Relaxed structures: NbWMo4

In NbWMo4, every W atom was replaced by Cr, Ni or Ru. Each began in the structure of NbWMo4, and the atoms and the lattice relaxed within its symmetry.

NbWMo4 (Cmmm), relaxed in PBEsol (our DFT code):
{"group": "Cmmm", "cell": {"a": 4.458, "b": 9.461, "c": 4.465}, "sites": [["Mo", "4i", 0, 0.3317, 0], ["Mo", "4j", 0, 0.1681, 0.5], ["Nb", "2a", 0, 0, 0], ["W", "2c", 0, 0.5, 0.5]]}

NbWMo4 (Cmmm), relaxed in vdW-DF-cx (VASP):
{"group": "Cmmm", "cell": {"a": 4.467, "b": 9.479, "c": 4.474}, "sites": [["Mo", "4i", 0, 0.3317, 0], ["Mo", "4j", 0, 0.168, 0.5], ["Nb", "2a", 0, 0, 0], ["W", "2c", 0, 0.5, 0.5]]}

NbWMo4 (Cmmm), relaxed in MS-B86bl (VASP):
{"group": "Cmmm", "cell": {"a": 4.48, "b": 9.509, "c": 4.486}, "sites": [["Mo", "4i", 0, 0.3317, 0], ["Mo", "4j", 0, 0.1681, 0.5], ["Nb", "2a", 0, 0, 0], ["W", "2c", 0, 0.5, 0.5]]}

NbWMo4 (Cmmm), relaxed in HISS (our DFT code):
{"group": "Cmmm", "cell": {"a": 4.463, "b": 9.484, "c": 4.461}, "sites": [["Mo", "4i", 0, 0.3308, 0], ["Mo", "4j", 0, 0.1688, 0.5], ["Nb", "2a", 0, 0, 0], ["W", "2c", 0, 0.5, 0.5]]}

NbWMo4 (Cmmm), relaxed in HSE06 (our DFT code):
{"group": "Cmmm", "cell": {"a": 4.474, "b": 9.5, "c": 4.464}, "sites": [["Mo", "4i", 0, 0.3312, 0], ["Mo", "4j", 0, 0.1685, 0.5], ["Nb", "2a", 0, 0, 0], ["W", "2c", 0, 0.5, 0.5]]}

NbCrMo4 (Cmmm), relaxed in PBEsol (our DFT code):
{"group": "Cmmm", "cell": {"a": 4.39, "b": 9.327, "c": 4.395}, "sites": [["Cr", "2c", 0, 0.5, 0.5], ["Mo", "4i", 0, 0.3336, 0], ["Mo", "4j", 0, 0.1667, 0.5], ["Nb", "2a", 0, 0, 0]]}

NbCrMo4 (Cmmm), relaxed in HSE06 (our DFT code):
{"group": "Cmmm", "cell": {"a": 4.402, "b": 9.354, "c": 4.398}, "sites": [["Cr", "2c", 0, 0.5, 0.5], ["Mo", "4i", 0, 0.3335, 0], ["Mo", "4j", 0, 0.1663, 0.5], ["Nb", "2a", 0, 0, 0]]}

NbNiMo4 (Cmmm), relaxed in PBEsol (our DFT code):
{"group": "Cmmm", "cell": {"a": 4.445, "b": 9.26, "c": 4.371}, "sites": [["Mo", "4i", 0, 0.3307, 0], ["Mo", "4j", 0, 0.1726, 0.5], ["Nb", "2a", 0, 0, 0], ["Ni", "2c", 0, 0.5, 0.5]]}

NbNiMo4 (Cmmm), relaxed in HSE06 (our DFT code):
{"group": "Cmmm", "cell": {"a": 4.463, "b": 9.293, "c": 4.374}, "sites": [["Mo", "4i", 0, 0.3287, 0], ["Mo", "4j", 0, 0.1727, 0.5], ["Nb", "2a", 0, 0, 0], ["Ni", "2c", 0, 0.5, 0.5]]}

NbRuMo4 (Cmmm), relaxed in PBEsol (our DFT code):
{"group": "Cmmm", "cell": {"a": 4.427, "b": 9.403, "c": 4.425}, "sites": [["Mo", "4i", 0, 0.3295, 0], ["Mo", "4j", 0, 0.1701, 0.5], ["Nb", "2a", 0, 0, 0], ["Ru", "2c", 0, 0.5, 0.5]]}

NbRuMo4 (Cmmm), relaxed in vdW-DF-cx (VASP):
{"group": "Cmmm", "cell": {"a": 4.436, "b": 9.419, "c": 4.433}, "sites": [["Mo", "4i", 0, 0.3296, 0], ["Mo", "4j", 0, 0.17, 0.5], ["Nb", "2a", 0, 0, 0], ["Ru", "2c", 0, 0.5, 0.5]]}

NbRuMo4 (Cmmm), relaxed in MS-B86bl (VASP):
{"group": "Cmmm", "cell": {"a": 4.452, "b": 9.453, "c": 4.449}, "sites": [["Mo", "4i", 0, 0.3295, 0], ["Mo", "4j", 0, 0.1703, 0.5], ["Nb", "2a", 0, 0, 0], ["Ru", "2c", 0, 0.5, 0.5]]}

NbRuMo4 (Cmmm), relaxed in HISS (our DFT code):
{"group": "Cmmm", "cell": {"a": 4.429, "b": 9.415, "c": 4.418}, "sites": [["Mo", "4i", 0, 0.3288, 0], ["Mo", "4j", 0, 0.1707, 0.5], ["Nb", "2a", 0, 0, 0], ["Ru", "2c", 0, 0.5, 0.5]]}

NbRuMo4 (Cmmm), relaxed in HSE06 (our DFT code):
{"group": "Cmmm", "cell": {"a": 4.432, "b": 9.424, "c": 4.433}, "sites": [["Mo", "4i", 0, 0.3288, 0], ["Mo", "4j", 0, 0.1708, 0.5], ["Nb", "2a", 0, 0, 0], ["Ru", "2c", 0, 0.5, 0.5]]}

NbNiMo4 (Cmmm), held on the lattice of NbWMo4, relaxed in r2SCAN (our DFT code):
{"group": "Cmmm", "cell": {"a": 4.488, "b": 9.526, "c": 4.494}, "sites": [["Mo", "4i", 0, 0.3286, 0], ["Mo", "4j", 0, 0.1746, 0.5], ["Nb", "2a", 0, 0, 0], ["Ni", "2c", 0, 0.5, 0.5]]}

NbNiMo4 (Cmmm), held on the lattice of NbWMo4, relaxed in PBEsol (our DFT code):
{"group": "Cmmm", "cell": {"a": 4.458, "b": 9.461, "c": 4.465}, "sites": [["Mo", "4i", 0, 0.3291, 0], ["Mo", "4j", 0, 0.1736, 0.5], ["Nb", "2a", 0, 0, 0], ["Ni", "2c", 0, 0.5, 0.5]]}

NbNiMo4 (Cmmm), held on the lattice of NbWMo4, relaxed in HSE06 (our DFT code):
{"group": "Cmmm", "cell": {"a": 4.474, "b": 9.499, "c": 4.464}, "sites": [["Mo", "4i", 0, 0.3272, 0], ["Mo", "4j", 0, 0.1738, 0.5], ["Nb", "2a", 0, 0, 0], ["Ni", "2c", 0, 0.5, 0.5]]}
